Relaxed structures: P6/mmm LaZn5(10-10) on Fm-3m CdF2(111)

4 cells of LaZn5(10-10) on 7 of CdF2(111), with [1-213] along [1-21]; the film is strained by +0.6% and −3.7% in the plane and +1.6% along its normal. The learned potential PET-MAD placed the film on the substrate, for up to three pairs of terminations. DFT then relaxed up to 6 Å on each side of the interface, with the rest of the substrate held and the rest of the film rigid, and the same atoms of each slab alone.

The interface (42 Cd, 84 F, 12 La and 60 Zn atoms), relaxed in r2SCAN+rVV10:
198
Lattice="0 6.5872 0 -13.311 -3.2936 0 0 0 46.08" pbc="T T F"
F -13.309 -3.29 7.088
F -11.408 0.004 7.088
F -7.605 0.004 7.088
F -3.802 0.004 7.088
F -9.506 3.297 7.088
F -5.703 3.297 7.088
F -1.9 3.297 7.088
Cd -11.406 -2.194 7.866
Cd -13.307 1.1 7.866
Cd -9.504 1.1 7.866
Cd -5.701 1.1 7.866
Cd -1.898 1.1 7.866
Cd -7.603 4.394 7.866
Cd -3.8 4.394 7.866
F -13.309 -1.096 8.662
F -9.506 -1.096 8.662
F -5.703 -1.096 8.662
F -11.407 2.197 8.662
F -7.604 2.197 8.662
F -3.801 2.197 8.662
F -1.899 5.491 8.662
F -11.408 -2.195 10.205
F -9.507 1.099 10.205
F -5.704 1.099 10.205
F -1.901 1.099 10.205
F -7.605 4.393 10.205
F -3.802 4.393 10.205
F 0.001 4.393 10.205
Cd -9.507 -1.098 10.968
Cd -5.704 -1.098 10.968
Cd -11.409 2.196 10.968
Cd -7.606 2.196 10.968
Cd -3.803 2.196 10.968
Cd 0.001 2.196 10.968
Cd -1.901 5.489 10.968
F -11.41 0 11.75
F -7.607 0 11.75
F -3.804 0 11.75
F 0 0 11.75
F -9.508 3.293 11.75
F -5.705 3.293 11.75
F -1.902 3.293 11.75
F -9.508 -1.098 13.289
F -5.705 -1.098 13.289
F -11.409 2.196 13.289
F -7.606 2.196 13.289
F -3.803 2.196 13.289
F 0 2.196 13.289
F -1.902 5.489 13.289
Cd -11.409 0 14.066
Cd -7.606 0 14.066
Cd -3.803 0 14.066
Cd 0 0 14.066
Cd -9.508 3.294 14.066
Cd -5.705 3.294 14.066
Cd -1.902 3.294 14.066
F -11.409 -2.196 14.842
F -9.508 1.098 14.842
F -5.705 1.098 14.842
F -1.902 1.098 14.842
F -7.606 4.391 14.842
F -3.803 4.391 14.842
F 0 4.391 14.842
F -11.409 0 16.395
F -7.606 0 16.395
F -3.803 0 16.395
F 0 0 16.395
F -9.508 3.294 16.395
F -5.705 3.294 16.395
F -1.902 3.294 16.395
Cd -11.409 -2.196 17.171
Cd -9.508 1.098 17.171
Cd -5.705 1.098 17.171
Cd -1.902 1.098 17.171
Cd -7.606 4.391 17.171
Cd -3.803 4.391 17.171
Cd 0 4.391 17.171
F -9.508 -1.098 17.947
F -5.705 -1.098 17.947
F -11.409 2.196 17.947
F -7.606 2.196 17.947
F -3.803 2.196 17.947
F 0 2.196 17.947
F -1.902 5.489 17.947
F -11.371 -2.163 19.412
F -5.746 1.091 19.518
F -9.443 1.172 19.522
F -1.96 1.156 19.486
F -0.008 4.42 19.476
F -7.486 4.237 19.584
F -4.044 4.273 19.554
Cd -9.427 -1.041 20.201
Cd -0.038 2.226 20.165
Cd -11.426 2.274 20.202
Cd -5.753 -1.107 20.323
Cd -1.811 5.593 20.27
Cd -3.893 2.174 20.366
Cd -7.59 2.091 20.468
F -11.359 0.002 20.773
F -13.266 -3.139 20.893
F -3.776 -0.075 20.929
F -2.014 3.431 20.883
F -9.575 3.469 20.999
F -7.616 -0.178 21.147
F -5.739 2.64 21.698
F -11.591 2.103 22.487
F -8.35 1.844 22.636
F -5.407 5.055 22.568
F -3.195 1.805 22.747
F -1.59 5.709 22.689
F -9.929 -0.92 22.884
Cd -12.039 -0.192 22.872
Cd -1.406 3.014 23.015
Cd -3.69 -0.315 23.163
Cd -9.915 3.432 23.16
Cd -5.706 3.25 23.941
F -12.183 -2.274 24.127
Cd -8.286 0.199 24.094
F -5.508 0.696 24.125
Cd -13.186 2.189 24.24
F -3.039 4.139 24.185
F -8.145 3.793 24.466
F -10.289 1.899 24.747
F -3.357 -0.171 25.516
F -1.42 2.246 25.521
F -10.23 -1.875 25.764
La -12.471 -1.507 26.361
La -5.671 0.247 26.359
La -9 2.785 26.43
La -2.452 4.303 26.42
Zn -5.702 3.525 26.641
Zn -8.819 -0.412 26.674
Zn -12.57 1.752 26.77
Zn -2.415 1.042 26.995
Zn -10.745 0.603 28.192
Zn -7.352 -1.78 28.259
Zn -4.108 2.272 28.302
Zn -0.767 6.388 28.351
Zn -6.61 2.473 28.924
Zn -11.542 2.901 28.919
Zn -4.883 4.576 28.919
Zn -13.271 0.79 29.019
Zn -9.89 -1.604 29.127
Zn -8.272 0.428 29.094
Zn -3.28 0.018 29.212
Zn -1.6 2.053 29.228
Zn -12.395 -1.459 29.694
Zn -5.779 0.216 29.712
Zn -9.091 2.696 29.707
Zn -2.442 4.328 29.744
La -10.764 0.635 31.431
Zn -7.408 1.473 31.396
Zn -0.742 3.111 31.437
Zn -10.765 3.915 31.41
La -7.429 4.739 31.438
Zn -4.13 5.546 31.437
La -4.119 2.276 31.457
La -0.761 6.375 31.469
Zn -12.423 -1.435 33.048
Zn -5.767 0.212 33.048
Zn -9.095 2.682 33.048
Zn -2.44 4.329 33.048
Zn -9.927 -1.641 33.821
Zn -3.271 0.006 33.821
Zn -8.261 0.416 33.817
Zn -13.254 0.83 33.821
Zn -1.605 2.063 33.817
Zn -6.599 2.477 33.821
Zn -11.589 2.886 33.817
Zn -4.933 4.533 33.817
Zn -10.761 0.622 34.547
Zn -4.105 2.269 34.547
Zn -7.433 4.739 34.547
Zn -0.777 6.386 34.547
La -12.42 -1.437 36.121
La -5.765 0.21 36.121
La -9.092 2.68 36.121
La -2.437 4.327 36.121
Zn -9.093 -0.615 36.161
Zn -2.438 1.032 36.161
Zn -12.421 1.855 36.161
Zn -5.765 3.502 36.161
Zn -10.762 0.62 38.05
Zn -4.106 2.267 38.05
Zn -7.434 4.737 38.05
Zn -0.778 6.384 38.05
Zn -9.961 -1.688 38.379
Zn -3.306 -0.041 38.379
Zn -8.235 0.456 38.383
Zn -13.289 0.783 38.379
Zn -1.579 2.103 38.383
Zn -6.633 2.43 38.379
Zn -11.562 2.926 38.383
Zn -4.907 4.573 38.383
Zn -12.428 -1.439 39.14
Zn -5.773 0.208 39.14
Zn -9.101 2.678 39.14
Zn -2.445 4.325 39.14

The strained slab of P6/mmm LaZn5(10-10) alone (12 La and 60 Zn atoms), relaxed in r2SCAN+rVV10:
72
Lattice="0 6.5872 0 -13.311 -3.2936 0 0 0 25.6" pbc="T T F"
La -12.447 -1.459 6.592
Zn -9.111 -0.63 6.64
La -5.794 0.187 6.591
Zn -2.453 1.02 6.641
Zn -12.44 1.839 6.641
La -9.115 2.659 6.591
Zn -5.786 3.486 6.638
La -2.461 4.304 6.592
Zn -10.779 0.6 8.156
Zn -4.125 2.246 8.154
Zn -7.452 4.717 8.158
Zn -0.797 6.363 8.156
Zn -9.955 -1.672 8.939
Zn -3.3 -0.025 8.938
Zn -8.269 0.412 8.939
Zn -13.281 0.798 8.942
Zn -1.613 2.059 8.941
Zn -6.626 2.445 8.94
Zn -11.596 2.882 8.938
Zn -4.941 4.529 8.935
Zn -12.436 -1.451 9.712
Zn -5.781 0.195 9.712
Zn -9.109 2.667 9.712
Zn -2.454 4.314 9.712
La -10.771 0.608 11.292
Zn -7.446 1.43 11.298
La -4.116 2.255 11.291
Zn -0.792 3.077 11.299
Zn -10.774 3.9 11.298
La -7.444 4.725 11.293
Zn -4.119 5.547 11.298
La -0.788 6.372 11.292
Zn -12.437 -1.449 12.907
Zn -5.782 0.198 12.907
Zn -9.109 2.668 12.907
Zn -2.454 4.315 12.907
Zn -9.941 -1.655 13.68
Zn -3.285 -0.008 13.68
Zn -8.275 0.402 13.676
Zn -13.269 0.815 13.68
Zn -1.62 2.048 13.676
Zn -6.613 2.462 13.68
Zn -11.603 2.872 13.676
Zn -4.947 4.519 13.676
Zn -10.775 0.608 14.406
Zn -4.119 2.254 14.406
Zn -7.447 4.725 14.406
Zn -0.792 6.371 14.406
La -12.434 -1.452 15.98
Zn -9.107 -0.63 16.02
La -5.779 0.195 15.98
Zn -2.452 1.017 16.02
Zn -12.435 1.841 16.02
La -9.107 2.665 15.98
Zn -5.78 3.487 16.02
La -2.451 4.312 15.98
Zn -10.776 0.606 17.909
Zn -4.12 2.252 17.909
Zn -7.448 4.723 17.909
Zn -0.793 6.369 17.909
Zn -9.976 -1.702 18.238
Zn -3.32 -0.055 18.238
Zn -8.249 0.441 18.242
Zn -13.303 0.768 18.238
Zn -1.593 2.088 18.242
Zn -6.648 2.415 18.238
Zn -11.577 2.911 18.242
Zn -4.921 4.558 18.242
Zn -12.443 -1.454 18.999
Zn -5.787 0.193 18.999
Zn -9.115 2.663 18.999
Zn -2.459 4.31 18.999

The interface (42 Cd, 84 F, 12 La and 60 Zn atoms), relaxed in r2SCAN+rVV10:
198
Lattice="0 6.5872 0 -13.311 -3.2936 0 0 0 44.8" pbc="T T F"
F -13.309 -3.29 6.536
F -11.408 0.004 6.536
F -7.605 0.004 6.536
F -3.802 0.004 6.536
F -9.506 3.297 6.536
F -5.703 3.297 6.536
F -1.9 3.297 6.536
Cd -11.406 -2.194 7.315
Cd -13.307 1.1 7.315
Cd -9.504 1.1 7.315
Cd -5.701 1.1 7.315
Cd -1.898 1.1 7.315
Cd -7.603 4.394 7.315
Cd -3.8 4.394 7.315
F -13.309 -1.096 8.111
F -9.506 -1.096 8.111
F -5.703 -1.096 8.111
F -11.407 2.197 8.111
F -7.604 2.197 8.111
F -3.801 2.197 8.111
F -1.899 5.491 8.111
F -11.408 -2.195 9.654
F -9.507 1.099 9.654
F -5.704 1.099 9.654
F -1.901 1.099 9.654
F -7.605 4.393 9.654
F -3.802 4.393 9.654
F 0.001 4.393 9.654
Cd -9.507 -1.098 10.417
Cd -5.704 -1.098 10.417
Cd -11.409 2.196 10.417
Cd -7.606 2.196 10.417
Cd -3.803 2.196 10.417
Cd 0.001 2.196 10.417
Cd -1.901 5.489 10.417
F -11.41 0 11.199
F -7.607 0 11.199
F -3.804 0 11.199
F 0 0 11.199
F -9.508 3.293 11.199
F -5.705 3.293 11.199
F -1.902 3.293 11.199
F -9.508 -1.098 12.738
F -5.705 -1.098 12.738
F -11.409 2.196 12.738
F -7.606 2.196 12.738
F -3.803 2.196 12.738
F 0 2.196 12.738
F -1.902 5.489 12.738
Cd -11.409 0 13.515
Cd -7.606 0 13.515
Cd -3.803 0 13.515
Cd 0 0 13.515
Cd -9.508 3.294 13.515
Cd -5.705 3.294 13.515
Cd -1.902 3.294 13.515
F -11.409 -2.196 14.291
F -9.508 1.098 14.291
F -5.705 1.098 14.291
F -1.902 1.098 14.291
F -7.606 4.391 14.291
F -3.803 4.391 14.291
F 0 4.391 14.291
F -11.409 0 15.844
F -7.606 0 15.844
F -3.803 0 15.844
F 0 0 15.844
F -9.508 3.294 15.844
F -5.705 3.294 15.844
F -1.902 3.294 15.844
Cd -11.409 -2.196 16.62
Cd -9.508 1.098 16.62
Cd -5.705 1.098 16.62
Cd -1.902 1.098 16.62
Cd -7.606 4.391 16.62
Cd -3.803 4.391 16.62
Cd 0 4.391 16.62
F -9.508 -1.098 17.396
F -5.705 -1.098 17.396
F -11.409 2.196 17.396
F -7.606 2.196 17.396
F -3.803 2.196 17.396
F 0 2.196 17.396
F -1.902 5.489 17.396
F -5.709 1.075 18.938
F -13.263 1.164 18.949
F -11.438 -2.213 18.988
F -9.556 1.06 18.969
F -1.847 1.139 18.991
F -7.652 4.356 18.958
F -3.796 4.405 18.961
Cd -3.794 2.196 19.636
Cd -13.269 -1.061 19.728
Cd -9.536 -1.133 19.721
Cd -5.708 -1.102 19.687
Cd -7.659 2.14 19.684
Cd -1.893 5.587 19.726
Cd -11.429 2.165 19.771
F -5.763 3.249 20.405
F -1.773 3.473 20.425
F -7.624 -0.057 20.478
F -3.805 0.01 20.53
F -9.567 3.226 20.539
F -11.431 -0.028 20.627
F -13.282 -3.285 20.702
F -3.584 2.378 21.831
F -5.751 -1.15 22.025
F -7.698 2.017 22.049
F -9.471 -1.204 22.061
F -0.109 2.319 22.157
F -11.332 2.053 22.309
F -2.024 5.689 22.333
Cd -5.678 3.17 22.602
Cd -1.915 3.525 22.661
Cd -7.61 -0.167 22.806
Cd -9.529 3.163 22.84
Cd -3.988 0.187 22.929
Cd -13.221 -3.12 23.014
Cd -11.438 -0.201 23.032
F -7.979 4.256 23.885
F -8.656 1.215 24.365
F -2.694 2.509 24.471
F -0.696 4.048 24.488
Zn -4.742 1.94 24.682
F -6.397 -0.59 24.766
Zn -6.371 3.908 25.026
F -10.128 3.235 25.18
Zn -10.109 -0.067 25.253
F -3.404 5.028 25.301
Zn -0.082 5.773 25.379
La -1.992 3.549 26.463
La -11.669 -2.134 26.562
La -4.978 -0.437 26.642
La -8.503 2.139 26.615
Zn -8.425 -1.194 26.888
Zn -1.724 0.427 26.935
Zn -11.795 1.127 26.851
Zn -5.27 2.7 26.95
Zn -6.785 4.137 28.331
Zn -0.166 5.635 28.316
Zn -10.108 0.014 28.376
Zn -3.442 1.6 28.391
Zn -9.297 -2.294 29.111
Zn -7.597 -0.199 29.111
Zn -12.623 0.132 29.097
Zn -10.944 2.273 29.083
Zn -4.293 3.884 29.093
Zn -2.641 5.899 29.127
Zn -0.909 1.395 29.152
Zn -5.973 1.846 29.19
Zn -1.803 3.653 29.793
Zn -11.754 -2.085 29.851
Zn -5.122 -0.443 29.864
Zn -8.462 2.044 29.867
La -10.115 -0.027 31.475
Zn -6.787 0.796 31.475
La -3.46 1.62 31.475
Zn -0.131 2.442 31.475
Zn -10.114 3.266 31.475
La -6.788 4.09 31.475
Zn -3.459 4.913 31.475
La -0.132 5.737 31.475
Zn -11.78 -2.084 33.083
Zn -5.125 -0.438 33.083
Zn -8.453 2.033 33.083
Zn -1.797 3.679 33.083
Zn -9.292 -2.297 33.815
Zn -2.637 -0.651 33.815
Zn -7.615 -0.227 33.815
Zn -12.62 0.173 33.815
Zn -0.959 1.419 33.815
Zn -5.964 1.82 33.815
Zn -10.943 2.243 33.815
Zn -4.287 3.89 33.815
Zn -10.12 -0.028 34.576
Zn -3.464 1.619 34.576
Zn -6.792 4.089 34.576
Zn -0.137 5.736 34.576
Zn -8.454 -1.263 36.091
Zn -1.798 0.384 36.091
Zn -11.781 1.207 36.091
Zn -5.126 2.854 36.091
La -11.781 -2.087 36.238
La -5.126 -0.44 36.238
La -8.454 2.03 36.238
La -1.798 3.677 36.238
Zn -10.119 -0.028 37.964
Zn -3.463 1.619 37.964
Zn -6.791 4.089 37.964
Zn -0.135 5.736 37.964
Zn -7.611 -0.162 38.322
Zn -12.625 0.104 38.322
Zn -0.956 1.485 38.322
Zn -5.97 1.751 38.322
Zn -10.939 2.308 38.322
Zn -4.283 3.955 38.322
Zn -9.297 4.221 38.322
Zn -2.642 5.868 38.322

The strained slab of P6/mmm LaZn5(10-10) alone (12 La and 60 Zn atoms), relaxed in r2SCAN+rVV10:
72
Lattice="0 6.5872 0 -13.311 -3.2936 0 0 0 26.88" pbc="T T F"
Zn -10.117 -0.035 6.849
Zn -3.461 1.613 6.845
Zn -6.79 4.082 6.848
Zn -0.136 5.726 6.847
La -11.789 -2.088 8.397
Zn -8.454 -1.265 8.376
La -5.131 -0.437 8.396
Zn -1.799 0.382 8.376
Zn -11.783 1.205 8.376
La -8.461 2.029 8.399
Zn -5.127 2.853 8.376
La -1.808 3.673 8.398
Zn -10.121 -0.031 9.988
Zn -3.467 1.615 9.989
Zn -6.793 4.088 9.987
Zn -0.139 5.731 9.987
Zn -9.293 -2.299 10.725
Zn -2.638 -0.653 10.725
Zn -7.621 -0.23 10.726
Zn -12.622 0.171 10.725
Zn -0.965 1.416 10.725
Zn -5.967 1.819 10.725
Zn -10.949 2.241 10.724
Zn -4.293 3.887 10.725
Zn -11.784 -2.088 11.489
Zn -5.129 -0.44 11.488
Zn -8.457 2.03 11.489
Zn -1.801 3.676 11.489
La -10.121 -0.028 13.111
Zn -6.792 0.795 13.111
La -3.465 1.619 13.111
Zn -0.137 2.442 13.111
Zn -10.12 3.265 13.111
La -6.793 4.089 13.111
Zn -3.465 4.912 13.111
La -0.138 5.736 13.111
Zn -11.786 -2.085 14.718
Zn -5.13 -0.439 14.718
Zn -8.458 2.032 14.718
Zn -1.803 3.679 14.718
Zn -9.298 -2.298 15.451
Zn -2.642 -0.651 15.451
Zn -7.62 -0.228 15.451
Zn -12.626 0.172 15.451
Zn -0.965 1.419 15.451
Zn -5.97 1.819 15.451
Zn -10.948 2.242 15.451
Zn -4.293 3.889 15.451
Zn -10.126 -0.029 16.212
Zn -3.47 1.618 16.212
Zn -6.798 4.088 16.212
Zn -0.142 5.735 16.212
Zn -8.459 -1.264 17.727
Zn -1.804 0.383 17.727
Zn -11.787 1.206 17.727
Zn -5.132 2.853 17.727
La -11.787 -2.088 17.874
La -5.132 -0.441 17.874
La -8.459 2.029 17.874
La -1.804 3.676 17.874
Zn -10.124 -0.029 19.599
Zn -3.469 1.618 19.599
Zn -6.797 4.088 19.599
Zn -0.141 5.735 19.599
Zn -7.617 -0.163 19.958
Zn -12.631 0.103 19.958
Zn -0.961 1.484 19.958
Zn -5.975 1.75 19.958
Zn -10.944 2.307 19.958
Zn -4.289 3.954 19.958
Zn -9.303 4.22 19.958
Zn -2.647 5.867 19.958

The interface (42 Cd, 84 F, 12 La and 60 Zn atoms), relaxed in r2SCAN+rVV10:
198
Lattice="0 6.5872 0 -13.311 -3.2936 0 0 0 44.8" pbc="T T F"
F -13.309 -3.29 6.58
F -11.408 0.004 6.58
F -7.605 0.004 6.58
F -3.802 0.004 6.58
F -9.506 3.297 6.58
F -5.703 3.297 6.58
F -1.9 3.297 6.58
Cd -11.406 -2.194 7.359
Cd -13.307 1.1 7.359
Cd -9.504 1.1 7.359
Cd -5.701 1.1 7.359
Cd -1.898 1.1 7.359
Cd -7.603 4.394 7.359
Cd -3.8 4.394 7.359
F -13.309 -1.096 8.155
F -9.506 -1.096 8.155
F -5.703 -1.096 8.155
F -11.407 2.197 8.155
F -7.604 2.197 8.155
F -3.801 2.197 8.155
F -1.899 5.491 8.155
F -11.408 -2.195 9.698
F -9.507 1.099 9.698
F -5.704 1.099 9.698
F -1.901 1.099 9.698
F -7.605 4.393 9.698
F -3.802 4.393 9.698
F 0.001 4.393 9.698
Cd -9.507 -1.098 10.461
Cd -5.704 -1.098 10.461
Cd -11.409 2.196 10.461
Cd -7.606 2.196 10.461
Cd -3.803 2.196 10.461
Cd 0.001 2.196 10.461
Cd -1.901 5.489 10.461
F -11.41 0 11.243
F -7.607 0 11.243
F -3.804 0 11.243
F 0 0 11.243
F -9.508 3.293 11.243
F -5.705 3.293 11.243
F -1.902 3.293 11.243
F -9.508 -1.098 12.782
F -5.705 -1.098 12.782
F -11.409 2.196 12.782
F -7.606 2.196 12.782
F -3.803 2.196 12.782
F 0 2.196 12.782
F -1.902 5.489 12.782
Cd -11.409 0 13.559
Cd -7.606 0 13.559
Cd -3.803 0 13.559
Cd 0 0 13.559
Cd -9.508 3.294 13.559
Cd -5.705 3.294 13.559
Cd -1.902 3.294 13.559
F -11.409 -2.196 14.335
F -9.508 1.098 14.335
F -5.705 1.098 14.335
F -1.902 1.098 14.335
F -7.606 4.391 14.335
F -3.803 4.391 14.335
F 0 4.391 14.335
F -11.409 0 15.887
F -7.606 0 15.887
F -3.803 0 15.887
F 0 0 15.887
F -9.508 3.294 15.887
F -5.705 3.294 15.887
F -1.902 3.294 15.887
Cd -11.409 -2.196 16.664
Cd -9.508 1.098 16.664
Cd -5.705 1.098 16.664
Cd -1.902 1.098 16.664
Cd -7.606 4.391 16.664
Cd -3.803 4.391 16.664
Cd 0 4.391 16.664
F -9.508 -1.098 17.44
F -5.705 -1.098 17.44
F -11.409 2.196 17.44
F -7.606 2.196 17.44
F -3.803 2.196 17.44
F 0 2.196 17.44
F -1.902 5.489 17.44
F -11.408 -2.181 19.009
F -13.282 1.127 19.018
F -9.531 1.082 19.011
F -5.715 1.09 18.986
F -1.885 1.113 19.009
F -7.621 4.393 19.002
F -3.809 4.383 18.989
Cd -5.721 -1.1 19.732
Cd -3.802 2.192 19.727
Cd -9.497 -1.117 19.801
Cd -11.386 2.218 19.788
Cd -7.644 2.189 19.771
Cd -0.003 2.229 19.76
Cd -1.896 5.509 19.752
F -3.803 -0.029 20.521
F -5.742 3.257 20.509
F -13.29 -3.245 20.583
F -11.408 -0.024 20.601
F -7.611 0.028 20.567
F -9.513 3.288 20.603
F -1.891 3.364 20.552
F -5.732 -1.148 22.035
F -3.768 2.172 22.003
F -1.89 5.597 22.15
F -9.393 -1.161 22.184
F -11.373 2.196 22.17
F -7.674 2.195 22.196
F -0.116 2.287 22.179
Cd -3.872 -0.047 22.827
Cd -5.643 3.211 22.767
Cd -11.449 0.035 22.855
Cd -7.542 -0.016 22.9
Cd -0.031 0.106 22.855
Cd -1.961 3.396 22.88
Cd -9.482 3.281 23.053
F -11.452 -2.118 23.573
F -5.662 1.087 23.632
F -3.845 4.364 23.635
F -9.54 0.887 23.829
F -2.182 1.25 23.83
F -13.306 1.26 23.792
F -7.335 4.346 23.84
Zn -11.418 -2.192 25.717
Zn -9.675 0.03 25.697
Zn -2.983 1.503 25.696
Zn -13.15 2.153 25.681
Zn -6.538 4.049 25.706
Zn -4.76 -0.525 26.449
Zn -5.585 1.785 26.385
Zn -3.932 3.754 26.396
Zn -0.498 1.228 26.502
Zn -9.027 4.264 26.49
Zn -7.269 -0.302 26.564
Zn -12.166 0.004 26.595
Zn -10.65 2.205 26.577
Zn -2.25 5.829 26.559
Zn -8.096 1.994 26.723
Zn -1.415 3.523 26.712
La -3.098 1.508 28.717
La -6.413 4.013 28.721
Zn -13.093 -0.957 28.802
La -9.742 -0.106 28.759
Zn -6.407 0.725 28.761
La -13.071 2.321 28.753
Zn -9.724 3.179 28.801
Zn -3.107 4.793 28.763
Zn -11.412 -2.185 30.369
Zn -4.752 -0.533 30.368
Zn -8.058 1.949 30.38
Zn -1.45 3.569 30.379
Zn -7.25 -0.331 31.142
Zn -12.243 0.083 31.145
Zn -0.594 1.316 31.142
Zn -5.587 1.729 31.145
Zn -10.577 2.139 31.142
Zn -3.922 3.786 31.142
Zn -8.915 4.2 31.145
Zn -2.26 5.846 31.145
Zn -9.748 -0.124 31.914
Zn -3.093 1.522 31.914
Zn -13.076 2.346 31.914
Zn -6.421 3.993 31.914
La -11.411 -2.182 33.483
Zn -8.085 -1.361 33.485
La -4.755 -0.535 33.483
Zn -1.43 0.286 33.485
Zn -11.413 1.109 33.485
La -8.083 1.935 33.483
Zn -4.757 2.756 33.485
La -1.428 3.582 33.483
Zn -9.75 -0.123 35.078
Zn -3.095 1.524 35.078
Zn -13.078 2.347 35.078
Zn -6.423 3.994 35.078
Zn -7.274 -0.352 35.839
Zn -12.231 0.1 35.824
Zn -0.618 1.295 35.839
Zn -5.575 1.746 35.824
Zn -10.601 2.119 35.839
Zn -3.946 3.765 35.839
Zn -8.903 4.217 35.824
Zn -2.247 5.864 35.824
Zn -11.412 -2.179 36.597
Zn -4.756 -0.532 36.597
Zn -8.084 1.938 36.597
Zn -1.429 3.585 36.597
Zn -13.076 -0.951 38.086
Zn -6.42 0.695 38.086
Zn -9.748 3.166 38.086
Zn -3.092 4.812 38.086
La -9.747 -0.125 38.211
La -3.091 1.521 38.211
La -13.074 2.345 38.211
La -6.419 3.992 38.211

The strained slab of P6/mmm LaZn5(10-10) alone (12 La and 60 Zn atoms), relaxed in r2SCAN+rVV10:
72
Lattice="0 6.5872 0 -13.311 -3.2936 0 0 0 25.6" pbc="T T F"
Zn -9.754 -0.104 6.503
Zn -3.099 1.543 6.503
Zn -13.082 2.366 6.503
Zn -6.426 4.013 6.503
Zn -11.417 -2.162 6.875
Zn -4.762 -0.515 6.877
Zn -8.09 1.955 6.876
Zn -1.434 3.602 6.876
Zn -7.256 -0.316 7.285
Zn -12.252 0.109 7.286
Zn -0.6 1.33 7.285
Zn -5.597 1.756 7.286
Zn -10.583 2.154 7.285
Zn -3.928 3.8 7.285
Zn -8.924 4.226 7.286
Zn -2.269 5.873 7.286
La -9.754 -0.103 9.548
La -3.098 1.543 9.547
La -13.081 2.367 9.548
La -6.426 4.014 9.547
Zn -13.081 -0.927 9.557
Zn -6.425 0.72 9.557
Zn -9.753 3.19 9.557
Zn -3.098 4.837 9.557
Zn -11.417 -2.162 11.158
Zn -4.762 -0.515 11.159
Zn -8.089 1.955 11.158
Zn -1.434 3.602 11.158
Zn -7.257 -0.31 11.931
Zn -12.25 0.103 11.934
Zn -0.601 1.337 11.931
Zn -5.595 1.75 11.934
Zn -10.584 2.16 11.931
Zn -3.929 3.807 11.931
Zn -8.922 4.221 11.934
Zn -2.267 5.867 11.934
Zn -9.756 -0.103 12.702
Zn -3.1 1.543 12.702
Zn -13.083 2.367 12.702
Zn -6.428 4.014 12.702
La -11.418 -2.161 14.272
Zn -8.092 -1.34 14.273
La -4.763 -0.514 14.272
Zn -1.437 0.307 14.273
Zn -11.42 1.13 14.273
La -8.091 1.956 14.272
Zn -4.764 2.777 14.273
La -1.435 3.603 14.272
Zn -9.758 -0.102 15.867
Zn -3.102 1.545 15.867
Zn -13.085 2.368 15.867
Zn -6.43 4.015 15.867
Zn -7.281 -0.331 16.628
Zn -12.238 0.121 16.612
Zn -0.625 1.316 16.628
Zn -5.582 1.767 16.612
Zn -10.609 2.139 16.628
Zn -3.953 3.786 16.628
Zn -8.91 4.238 16.612
Zn -2.255 5.884 16.612
Zn -11.419 -2.158 17.385
Zn -4.764 -0.511 17.385
Zn -8.091 1.959 17.385
Zn -1.436 3.606 17.385
Zn -13.083 -0.93 18.874
Zn -6.427 0.716 18.874
Zn -9.755 3.187 18.874
Zn -3.1 4.833 18.874
La -9.754 -0.105 18.999
La -3.098 1.542 18.999
La -13.082 2.366 18.999
La -6.426 4.012 18.999
